Relaxed structures from a DFT study of a regular In-O bond near the interface of amorphous Al2O3 on amorphous InGaZnO4

They can include metastable forms and reference structures, such as a clean host or a free molecule. Learned potentials proposed many of the starting structures, and made any amorphous part.

A reaction's end (Al52Ga20H2In20O159Zn20), relaxed in r2SCAN:
273
Lattice="11 0 0 0 11 0 0 0 25.6374" pbc="T T T"
O 7.593 9.492 0.135
Ga 8.313 3.744 0.307
O 0.249 9.901 0.252
In 2.572 3.938 0.499
Zn 6.955 0.257 0.646
Zn 3.537 0.526 0.679
O 5.742 7.224 0.651
Ga 5.689 5.237 1.074
O 8.977 5.325 1.06
In 3.56 7.528 1.111
O 1.394 7.716 1.13
In 9.377 9.011 1.095
O 5.809 3.172 1.163
In 10.967 6.12 1.151
O 3.847 5.408 1.269
O 3.066 2.188 1.647
O 9.074 2.66 1.618
O 3.332 9.812 1.625
O 0.368 0.949 1.75
Zn 10.987 2.878 1.661
H 6.472 7.724 1.768
Zn 1.446 9.646 1.846
O 0.948 4.463 2.172
O 5.854 0.229 2.34
H 7.017 9.093 2.378
O 9.776 7.457 2.536
O 7.11 8.137 2.49
O 8.761 10.539 2.505
Ga 5.799 2.07 2.574
O 6.413 5.487 2.819
Zn 8.442 5.819 2.923
Ga 10.335 0.274 3.105
O 4.344 7.717 3.114
Ga 2.849 2.027 3.453
Zn 8.847 2.883 3.526
O 0.395 9.716 3.507
In 4.236 9.889 3.544
O 1.164 6.714 3.731
O 7.158 2.068 3.823
O 4.612 2.656 3.897
Zn 5.052 4.714 3.986
Ga 1.377 4.87 3.968
Ga 10.815 7.936 3.989
O 2.872 0.37 4.187
In 7.38 10.95 4.25
O 1.607 2.998 4.344
O 9.332 4.571 4.25
Zn 2.978 7.085 4.349
In 6.1 7.454 4.375
O 10.074 1.448 4.501
O 3.248 5.136 4.562
O 5.915 9.537 4.701
O 7.93 6.912 5.133
Zn 1.571 10.179 5.054
O 2.941 8.836 5.152
Ga 5.727 2.445 5.527
O 6.189 4.245 5.549
O 8.774 10.057 5.551
Zn 0.129 2.947 5.665
O 10.689 8.106 5.783
O 0.871 4.904 5.895
In 8.306 4.997 5.993
O 6.717 1.014 6.055
O 5.012 6.83 6.115
In 2.804 4.048 6.395
In 9.769 0.556 6.546
O 4.15 2.329 6.596
In 8.725 8.237 6.683
Zn 0.326 6.523 6.763
O 0.826 10.754 6.752
O 9.726 2.647 7.039
In 3.89 8.328 6.958
Zn 2.739 0.931 7.105
O 1.498 2.526 7.179
O 4.158 10.421 7.337
Zn 5.65 5.407 7.368
O 9.46 6.275 7.437
O 1.763 7.683 7.628
In 6.363 10.828 7.696
O 7.43 4.445 7.814
O 7.039 8.817 7.827
Ga 0.814 9.287 7.903
O 4.002 4.515 8.044
O 8.445 0.416 8.216
In 8.067 2.559 8.52
Ga 4.401 2.718 8.569
O 10.109 9.01 8.593
O 6.061 1.889 8.678
In 0.241 3.056 8.799
O 3.314 1.181 9.127
Zn 8.547 5.513 9.051
O 4.192 8.339 9.069
Ga 3.87 10.233 9.247
O 5.917 6.124 9.26
O 1.944 9.769 9.355
O 10.937 1.118 9.525
Zn 2.251 7.606 9.592
O 9.435 3.805 9.659
In 6.302 8.153 9.675
O 5.686 10.404 9.847
O 1.684 3.906 10.011
Zn 1.633 0.528 10.107
Ga 9.981 7.903 10.127
In 9.342 10.983 10.093
O 8.313 7.07 10.237
Ga 4.684 5.289 10.32
O 4.527 3.425 10.395
O 0.484 6.931 10.391
Zn 6.082 1.296 10.576
O 8.029 1.55 10.619
O 3.196 6.405 10.764
Ga 2.868 3.013 11.197
O 9.756 9.365 11.303
In 1.198 5.332 11.607
O 2.172 1.401 11.695
In 9.187 2.882 11.725
O 3.393 9.36 11.81
O 5.433 5.925 12.006
Zn 7.52 6.29 11.972
Ga 4.226 7.506 11.966
O 5.904 8.477 11.963
O 5.193 1.226 12.253
O 10.964 3.672 12.269
O 8.117 4.552 12.403
Zn 5.016 10.325 12.37
O 2.824 4.234 12.548
O 10.101 1.048 12.715
Ga 0.921 1.265 13.019
Ga 9.801 8.94 13.108
O 8.309 7.751 13.223
Ga 2.293 9.121 13.303
Zn 4.353 4.895 13.417
O 0.55 8.281 13.412
O 3.259 7.36 13.499
O 0.581 5.62 13.646
Ga 5.924 2.039 13.689
O 7.78 2.186 13.762
Ga 6.697 8.44 13.77
O 1.528 10.752 13.887
O 5.869 3.845 14.021
Al 0.065 3.997 14.061
Al 7.748 4.064 14.056
O 6.258 10.194 14.058
O 0.963 2.492 14.339
Al 0.651 6.994 14.649
O 9.493 9.94 14.601
In 9.31 1.071 14.767
O 9.435 3.803 14.839
O 7.469 5.585 15.036
O 3.123 9.245 15.093
O 5.737 7.61 15.217
O 4.126 5.702 15.334
Al 3.65 7.517 15.314
O 5.318 1.452 15.377
O 10.214 7.249 15.619
Al 1.948 10.449 15.623
O 1.981 6.787 15.743
Al 6.188 10.931 15.662
O 3.071 3.404 15.821
Al 5.827 5.691 15.816
Al 8.65 6.498 16.042
Al 1.409 2.522 16.077
O 0.669 4.269 16.073
Al 2.456 5.056 16.073
Al 9.833 8.987 16.079
O 7.829 0.314 16.214
O 2.251 1 16.304
Al 4.595 2.765 16.405
O 8.184 8.249 16.354
O 0.482 9.673 16.36
O 10.53 1.873 16.476
Al 9.817 3.576 16.659
O 5.742 4.105 16.772
O 5.534 9.755 16.79
Al 6.51 8.218 16.927
O 8.07 2.815 17.234
O 8.929 5.151 17.191
O 3.964 7.67 17.288
O 6.644 6.39 17.365
Al 7.277 4.331 17.616
O 2.738 10.173 17.708
Al 7.894 1.157 17.765
O 2.523 5.214 17.848
Al 4.194 9.316 17.843
O 4.293 1.944 17.924
Al 2.635 1.059 18.139
O 1.539 2.584 18.054
Al 0.996 9.591 18.07
Al 2.733 6.88 18.323
O 10.318 3.519 18.49
O 10.18 9.098 18.527
O 6.48 0.541 18.64
Al 10.88 1.792 18.625
Al 1.154 4.309 18.63
O 1.375 7.955 18.558
O 6.737 8.503 18.709
O 0.863 0.208 18.824
O 9.316 0.818 18.75
O 0.119 5.754 18.882
Al 7.201 6.79 19.143
Al 9.457 5.053 19.201
O 7.465 4.746 19.328
O 8.941 6.841 19.325
Al 10.694 7.445 19.263
Al 5.114 1.523 19.464
O 4.548 9.352 19.632
Al 9.477 10.302 19.64
Al 6.377 9.975 19.782
O 3.33 0.905 19.886
O 3.459 6.74 19.937
O 1.875 4.245 20.34
O 0.438 1.919 20.437
O 5.95 6.394 20.353
O 5.982 2.811 20.451
O 7.99 10.179 20.498
Al 0.966 0.203 20.71
Al 4.84 7.77 20.734
Al 6.157 4.629 20.782
O 2.066 9.763 20.849
O 5.563 0.36 20.873
O 9.77 4.711 20.93
Al 3.75 10.489 20.936
O 0.105 7.482 20.994
Al 2.948 5.477 21.053
O 10.441 10.363 21.072
Al 1.291 2.998 21.469
O 6.197 8.785 21.454
O 4.378 4.585 21.648
Al 6.598 1.663 21.808
Al 0.056 5.782 21.799
Al 1.658 8.175 21.768
O 3.606 8.222 22.006
Al 7.593 9.619 22.123
O 8.264 2.341 22.238
O 1.82 6.277 22.152
O 7.188 4.845 22.301
Al 8.882 4.193 22.383
O 0.989 0.473 22.526
O 2.683 2.456 22.499
O 0.421 3.963 22.632
O 3.853 10.938 22.749
Al 4.135 3.365 22.913
Al 10.602 10.241 22.865
O 6.989 0.107 22.996
O 9.059 9.073 22.976
O 5.601 2.385 23.121
O 9.791 5.935 23.079
Al 2.453 0.853 23.311
O 0.762 8.857 23.276
Al 4.127 7.908 23.637
Al 6.583 5.739 23.711
O 5.043 6.458 23.664
Al 9.295 7.461 23.749
Al 5.342 10.844 23.718
Al 8.699 1.715 23.858
O 9.992 0.526 24.177
O 9.309 3.534 24.199
O 7.594 7.148 24.161
O 5.347 9.135 24.211
Al 0.1 3.918 24.33
O 4.053 3.467 24.681
O 2.83 8.066 24.781
O 2.128 0.52 24.971
Al 5.7 2.622 25.018
Al 1.037 8.403 25.021
O 6.687 4.595 25.107
Al 6.565 8.234 25.103
O 5.183 0.797 25.221
O 7.499 1.945 25.171
O 1.008 5.134 25.199
O 10.265 7.652 25.226
O 0.568 2.563 25.355
Al 0.417 0.729 25.515

A reaction's end (Al52Ga20H2In20O159Zn20), relaxed in r2SCAN:
273
Lattice="11 0 0 0 11 0 0 0 25.6374" pbc="T T T"
O 7.556 9.488 0.166
Ga 8.269 3.645 0.341
O 0.216 9.895 0.295
In 2.58 3.939 0.517
Zn 6.757 0.193 0.574
Zn 3.494 0.52 0.694
O 5.709 7.217 0.671
O 8.989 5.178 1.137
Ga 5.707 5.306 1.068
In 10.945 6.094 1.109
In 3.56 7.505 1.109
O 1.382 7.678 1.115
O 5.883 3.163 1.177
In 9.318 9.011 1.152
O 3.858 5.383 1.299
O 9.107 2.493 1.613
O 3.307 9.8 1.613
O 3.145 2.198 1.668
Zn 0.009 2.886 1.676
H 8.938 0.858 1.819
O 0.543 0.979 1.792
Zn 1.439 9.569 1.846
H 6.835 9.012 2.093
O 0.952 4.477 2.172
O 5.751 0.173 2.337
O 8.986 10.944 2.27
O 9.801 7.421 2.507
Ga 5.766 2.032 2.566
O 6.428 5.523 2.824
O 7.43 8.815 2.828
Zn 8.497 5.757 2.987
O 4.313 7.723 3.104
Ga 10.606 0.316 3.209
Ga 2.843 2.005 3.468
O 0.42 9.666 3.53
Zn 8.834 2.799 3.557
In 4.149 9.857 3.555
O 7.203 1.889 3.707
O 1.249 6.729 3.757
O 4.622 2.605 3.92
Zn 5.081 4.707 4.029
Ga 1.412 4.88 3.968
In 6.215 7.442 4.046
Ga 10.838 7.868 3.978
In 7.264 10.761 4.136
O 2.786 0.339 4.201
O 1.611 3.009 4.333
O 9.376 4.457 4.274
O 10.167 1.463 4.544
Zn 3.067 7.057 4.509
O 3.273 5.108 4.594
O 8 6.829 4.933
O 5.741 9.442 4.875
Zn 1.591 10.063 5.18
O 3.01 8.807 5.268
O 8.765 10.05 5.408
Ga 5.706 2.386 5.539
O 6.275 4.141 5.479
Zn 0.125 2.99 5.677
O 10.623 8.083 5.745
O 0.857 4.921 5.895
O 5.187 6.745 5.915
O 6.721 0.958 5.981
In 8.281 4.954 5.97
In 2.79 4.085 6.441
In 9.725 0.544 6.492
In 8.629 8.213 6.511
O 4.155 2.376 6.62
In 4.623 8.577 6.68
Zn 0.222 6.508 6.792
O 0.758 10.733 6.784
Zn 2.733 0.981 7.123
O 9.72 2.642 7.052
O 1.492 2.55 7.191
Zn 5.659 5.433 7.335
O 4.235 10.572 7.293
O 9.318 6.323 7.394
O 6.892 8.815 7.647
O 1.511 7.625 7.699
In 6.403 10.942 7.732
O 7.397 4.43 7.799
Ga 0.788 9.289 7.981
O 4.033 4.557 8.053
O 8.462 0.42 8.187
In 8.103 2.585 8.543
Ga 4.418 2.747 8.591
O 6.09 1.925 8.702
O 10.077 9.115 8.722
In 0.236 3.072 8.824
O 4.256 8.341 8.824
Zn 8.451 5.56 9.046
O 3.337 1.216 9.124
Ga 3.874 10.202 9.142
O 5.983 6.139 9.244
O 2.002 9.807 9.338
Zn 2.37 7.467 9.384
O 10.968 1.166 9.621
In 6.305 8.183 9.646
O 9.425 3.859 9.664
O 5.699 10.385 9.804
O 1.682 3.959 10.004
Zn 1.692 0.544 10.13
In 9.4 10.942 10.054
O 8.296 7.13 10.244
Ga 9.999 7.923 10.198
Ga 4.739 5.316 10.316
O 4.536 3.46 10.405
O 0.485 6.935 10.43
Zn 6.12 1.266 10.59
O 8.071 1.518 10.598
O 3.274 6.465 10.704
Ga 2.861 3.071 11.193
O 9.757 9.382 11.377
In 1.153 5.361 11.625
O 2.192 1.455 11.714
In 9.19 2.867 11.732
O 3.395 9.368 11.826
O 5.459 5.946 12.008
Zn 7.539 6.306 11.984
Ga 4.234 7.533 11.964
O 5.908 8.504 11.958
O 5.21 1.229 12.246
O 10.964 3.672 12.276
O 8.126 4.554 12.404
Zn 4.989 10.338 12.406
O 2.812 4.309 12.53
O 10.102 1.071 12.765
Ga 0.926 1.291 13.024
Ga 9.796 8.956 13.169
O 8.307 7.752 13.259
Ga 2.28 9.111 13.301
Zn 4.351 4.934 13.412
O 3.264 7.348 13.494
O 0.544 8.285 13.456
Ga 5.914 2.054 13.69
O 0.54 5.627 13.677
O 7.768 2.193 13.764
Ga 6.688 8.445 13.772
O 1.532 10.763 13.87
O 5.858 3.861 14.015
Al 0.051 3.997 14.07
Al 7.744 4.068 14.057
O 6.244 10.198 14.067
O 0.973 2.512 14.354
Al 0.632 6.997 14.687
O 9.488 9.943 14.667
In 9.297 1.074 14.787
O 9.428 3.794 14.852
O 7.467 5.583 15.045
O 3.116 9.244 15.089
O 5.725 7.61 15.219
O 4.119 5.703 15.345
Al 3.646 7.518 15.314
O 5.3 1.457 15.372
Al 1.94 10.457 15.601
O 10.211 7.255 15.677
Al 6.171 10.938 15.667
O 3.063 3.407 15.836
Al 5.821 5.686 15.816
O 1.98 6.787 15.755
Al 1.403 2.524 16.092
O 0.66 4.27 16.11
Al 2.452 5.057 16.087
Al 8.638 6.505 16.057
O 7.805 0.33 16.224
Al 9.829 8.992 16.161
O 2.245 0.997 16.308
Al 4.587 2.765 16.41
O 8.165 8.248 16.372
O 0.501 9.673 16.36
O 10.526 1.873 16.495
Al 9.811 3.58 16.672
O 5.736 4.101 16.771
O 5.524 9.758 16.794
Al 6.491 8.215 16.93
O 8.917 5.152 17.203
O 8.062 2.818 17.252
O 3.956 7.674 17.298
O 6.627 6.386 17.371
Al 7.265 4.334 17.622
O 2.745 10.183 17.735
Al 7.876 1.161 17.777
O 4.289 1.944 17.93
O 2.518 5.215 17.862
Al 4.194 9.316 17.855
Al 2.633 1.06 18.142
O 1.533 2.578 18.066
Al 1.011 9.597 18.063
Al 2.723 6.884 18.33
O 10.309 3.518 18.504
O 10.151 9.097 18.473
Al 10.866 1.787 18.621
Al 1.138 4.309 18.626
O 1.361 7.961 18.565
O 6.466 0.538 18.653
O 6.711 8.5 18.716
O 0.843 0.199 18.828
O 9.299 0.813 18.754
O 0.105 5.757 18.88
Al 7.184 6.789 19.148
Al 9.443 5.056 19.202
O 7.449 4.753 19.335
O 8.925 6.849 19.325
Al 10.681 7.445 19.254
Al 5.104 1.525 19.472
O 4.536 9.352 19.647
Al 9.461 10.29 19.627
Al 6.362 9.973 19.791
O 3.321 0.911 19.893
O 3.44 6.743 19.948
O 1.849 4.243 20.345
O 0.417 1.909 20.439
O 5.936 6.396 20.364
O 5.974 2.813 20.454
O 7.979 10.16 20.499
Al 0.942 0.195 20.709
Al 4.823 7.768 20.75
Al 6.146 4.631 20.788
O 5.554 0.363 20.886
O 9.748 4.722 20.933
O 2.049 9.76 20.852
Al 3.729 10.488 20.932
O 0.089 7.487 20.989
Al 2.925 5.473 21.055
O 10.425 10.339 21.064
Al 1.264 2.994 21.468
O 6.175 8.786 21.473
O 4.356 4.579 21.646
Al 6.585 1.67 21.811
Al 0.029 5.789 21.8
Al 1.643 8.171 21.773
O 3.584 8.219 22.019
Al 7.577 9.614 22.129
O 8.256 2.332 22.242
O 1.793 6.269 22.156
O 7.181 4.84 22.305
Al 8.877 4.185 22.393
O 0.963 0.465 22.524
O 2.655 2.458 22.51
O 0.372 3.939 22.634
O 3.827 10.934 22.739
Al 4.114 3.365 22.915
Al 10.582 10.231 22.865
O 6.976 0.104 23.006
O 9.038 9.068 22.985
O 5.588 2.396 23.122
O 9.773 5.935 23.09
Al 2.429 0.847 23.304
O 0.736 8.849 23.287
O 5.027 6.449 23.644
Al 4.115 7.902 23.647
Al 6.57 5.735 23.713
Al 5.315 10.829 23.694
Al 9.269 7.458 23.764
Al 8.686 1.693 23.857
O 9.981 0.509 24.19
O 9.289 3.509 24.221
O 7.574 7.141 24.192
O 5.336 9.132 24.232
Al 0.081 3.882 24.336
O 4.04 3.469 24.686
O 2.81 8.062 24.781
O 2.116 0.497 24.963
Al 5.689 2.652 25.016
Al 1.014 8.397 25.03
O 6.67 4.583 25.102
O 5.134 0.805 25.194
O 7.477 1.919 25.17
O 1.001 5.102 25.187
O 10.227 7.65 25.249
Al 6.533 8.208 25.152
O 0.552 2.539 25.372
Al 0.428 0.711 25.537

A reaction's end (Al52Ga20H2In20O159Zn20), relaxed in r2SCAN:
273
Lattice="11 0 0 0 11 0 0 0 25.6374" pbc="T T T"
O 7.617 9.504 0.093
O 0.317 9.93 0.212
Ga 8.316 3.734 0.289
In 2.571 3.952 0.486
Zn 6.974 0.218 0.738
Zn 3.557 0.538 0.693
O 5.799 7.236 0.709
In 9.44 9.15 0.979
Ga 5.69 5.251 1.061
O 8.988 5.335 1.054
In 3.6 7.548 1.107
O 1.403 7.732 1.133
O 5.798 3.171 1.151
O 3.849 5.427 1.242
In 10.961 6.162 1.178
O 9.075 2.702 1.639
Zn 10.983 2.898 1.644
O 3.335 9.815 1.623
O 0.379 0.97 1.723
O 3.067 2.203 1.651
H 6.599 7.816 1.914
Zn 1.453 9.649 1.856
O 0.936 4.476 2.17
O 5.795 0.242 2.379
O 8.748 10.645 2.397
O 9.638 7.591 2.507
Ga 5.759 2.095 2.576
H 8.039 7.954 2.697
O 7.095 8.257 2.685
O 6.391 5.428 2.816
Zn 8.372 5.561 2.895
Ga 10.324 0.305 3.064
O 4.318 7.713 3.132
Ga 2.823 2.035 3.452
O 0.353 9.735 3.483
Zn 8.831 2.816 3.558
In 4.198 9.889 3.559
O 1.03 6.713 3.681
O 7.127 2.047 3.81
O 4.58 2.674 3.906
Zn 5.009 4.727 4
Ga 1.323 4.872 3.972
Ga 10.715 7.978 3.974
In 7.289 10.862 4.141
O 2.823 0.373 4.176
O 9.313 4.526 4.276
Zn 2.866 7.105 4.277
O 1.588 3.007 4.353
In 6.04 7.472 4.45
O 10.087 1.452 4.482
O 3.196 5.173 4.542
O 5.799 9.548 4.823
O 2.854 8.824 5.133
Zn 1.513 10.2 5.056
O 7.881 6.899 5.166
O 8.726 10.018 5.441
Ga 5.726 2.433 5.515
O 6.171 4.242 5.548
Zn 0.12 2.94 5.683
O 10.641 8.109 5.774
O 0.849 4.914 5.896
O 6.719 0.993 6.018
In 8.279 4.991 6.013
O 4.959 6.812 6.153
In 2.792 4.055 6.381
In 9.671 0.545 6.46
O 4.141 2.328 6.587
In 8.689 8.233 6.677
O 0.744 10.76 6.741
Zn 0.293 6.532 6.76
In 3.818 8.326 6.938
O 9.694 2.632 7.019
Zn 2.72 0.944 7.102
O 1.486 2.531 7.179
O 4.095 10.42 7.322
Zn 5.628 5.4 7.389
O 9.439 6.272 7.445
O 1.711 7.7 7.629
In 6.312 10.814 7.646
O 7.403 4.433 7.831
O 7.018 8.816 7.82
Ga 0.773 9.311 7.909
O 3.976 4.506 8.039
O 8.414 0.395 8.165
In 8.053 2.538 8.513
Ga 4.389 2.715 8.563
O 10.073 9.019 8.614
O 6.044 1.87 8.662
In 0.227 3.039 8.803
O 4.154 8.339 9.049
O 3.294 1.183 9.13
Zn 8.534 5.496 9.061
Ga 3.839 10.232 9.236
O 5.895 6.125 9.271
O 1.912 9.775 9.356
O 10.916 1.121 9.566
Zn 2.231 7.608 9.591
O 9.421 3.785 9.651
In 6.269 8.155 9.665
O 5.662 10.39 9.814
O 1.677 3.889 10.01
In 9.327 10.926 10.014
Zn 1.616 0.526 10.127
Ga 9.963 7.885 10.139
O 8.295 7.058 10.237
Ga 4.672 5.284 10.338
O 4.525 3.421 10.388
O 0.471 6.919 10.387
Zn 6.085 1.259 10.559
O 8.035 1.504 10.596
O 3.184 6.407 10.767
Ga 2.869 3 11.192
O 9.749 9.358 11.301
In 1.196 5.319 11.599
O 2.179 1.392 11.709
In 9.184 2.84 11.72
O 3.38 9.358 11.812
O 5.426 5.923 12.016
Zn 7.515 6.271 11.971
Ga 4.216 7.503 11.97
O 5.89 8.48 11.959
O 5.202 1.217 12.242
O 10.951 3.669 12.259
O 8.116 4.528 12.393
Zn 5 10.322 12.381
O 2.83 4.229 12.535
O 10.111 1.053 12.752
Ga 0.93 1.262 13.037
Ga 9.797 8.935 13.103
O 8.304 7.742 13.217
Ga 2.289 9.118 13.311
Zn 4.35 4.885 13.425
O 0.548 8.274 13.41
O 3.256 7.358 13.505
O 0.595 5.606 13.646
Ga 5.927 2.031 13.683
O 7.782 2.176 13.76
Ga 6.694 8.434 13.762
O 1.529 10.747 13.903
O 5.871 3.836 14.019
Al 0.061 3.988 14.045
Al 7.753 4.053 14.052
O 6.256 10.189 14.058
O 0.988 2.508 14.339
Al 0.661 6.984 14.643
O 9.494 9.93 14.598
In 9.313 1.065 14.777
O 9.442 3.798 14.838
O 7.476 5.575 15.034
O 3.13 9.241 15.097
O 5.746 7.606 15.218
O 4.133 5.699 15.336
Al 3.656 7.514 15.318
O 5.323 1.446 15.374
O 10.221 7.237 15.61
Al 1.957 10.442 15.637
O 1.986 6.783 15.746
Al 6.194 10.927 15.662
O 3.081 3.403 15.827
Al 5.835 5.687 15.817
Al 8.658 6.488 16.038
Al 1.417 2.521 16.081
O 0.675 4.266 16.098
Al 2.461 5.053 16.078
Al 9.842 8.975 16.066
O 7.835 0.308 16.217
O 2.259 0.998 16.308
Al 4.606 2.76 16.406
O 8.198 8.239 16.359
O 0.485 9.665 16.368
O 10.542 1.869 16.474
Al 9.834 3.575 16.66
O 5.753 4.1 16.772
O 5.545 9.751 16.793
Al 6.522 8.214 16.927
O 8.083 2.808 17.235
O 8.939 5.146 17.191
O 3.975 7.667 17.288
O 6.654 6.386 17.366
Al 7.29 4.323 17.616
O 2.745 10.166 17.706
Al 7.909 1.151 17.768
Al 4.205 9.312 17.845
O 4.306 1.937 17.925
O 2.538 5.212 17.851
Al 2.646 1.055 18.142
O 1.551 2.579 18.062
Al 1.001 9.584 18.078
Al 2.747 6.877 18.326
O 10.327 3.513 18.497
O 10.197 9.093 18.55
O 6.496 0.537 18.644
Al 10.895 1.789 18.634
Al 1.165 4.307 18.626
O 1.388 7.95 18.565
O 6.754 8.499 18.711
O 0.878 0.204 18.831
O 9.331 0.814 18.754
O 0.13 5.749 18.887
Al 7.216 6.786 19.142
Al 9.469 5.045 19.207
O 7.477 4.738 19.329
O 8.953 6.833 19.333
Al 10.706 7.439 19.271
Al 5.128 1.518 19.465
O 4.566 9.349 19.633
Al 9.495 10.303 19.65
Al 6.397 9.971 19.784
O 3.346 0.897 19.889
O 3.478 6.739 19.937
O 1.893 4.246 20.337
O 0.456 1.916 20.447
O 5.968 6.391 20.355
O 5.992 2.806 20.456
O 8.007 10.177 20.505
Al 0.991 0.201 20.715
Al 4.86 7.768 20.732
Al 6.171 4.625 20.782
O 5.579 0.355 20.875
O 9.782 4.704 20.939
O 2.089 9.757 20.853
Al 3.774 10.484 20.942
O 0.12 7.474 21.001
Al 2.966 5.476 21.051
O 10.463 10.368 21.08
Al 1.315 3 21.468
O 6.216 8.781 21.459
O 4.398 4.589 21.651
Al 6.606 1.655 21.811
Al 0.076 5.774 21.804
Al 1.68 8.167 21.766
O 3.631 8.213 22.01
Al 7.612 9.614 22.13
O 8.274 2.332 22.24
O 1.842 6.276 22.152
O 7.201 4.842 22.303
Al 8.886 4.176 22.381
O 1.019 0.467 22.535
O 2.713 2.453 22.482
O 0.457 3.973 22.634
O 3.885 10.929 22.758
Al 4.157 3.367 22.915
Al 10.631 10.238 22.867
O 7.01 0.104 23.003
O 9.085 9.072 22.977
O 5.617 2.379 23.13
O 9.82 5.927 23.095
Al 2.491 0.859 23.303
O 0.792 8.853 23.271
Al 4.154 7.9 23.638
Al 6.605 5.738 23.715
O 5.059 6.444 23.695
Al 9.314 7.457 23.748
Al 5.37 10.827 23.741
Al 8.7 1.698 23.861
O 10.012 0.529 24.182
O 9.32 3.533 24.192
O 7.613 7.147 24.162
O 5.369 9.119 24.226
Al 0.102 3.96 24.326
O 4.061 3.459 24.68
O 2.858 8.063 24.785
O 2.17 0.566 24.968
Al 5.708 2.599 25.025
Al 1.073 8.396 25.01
O 6.71 4.603 25.114
Al 6.588 8.222 25.13
O 5.211 0.781 25.243
O 7.516 1.946 25.184
O 0.999 5.171 25.212
O 10.29 7.676 25.219
O 0.587 2.599 25.343
Al 0.46 0.767 25.492
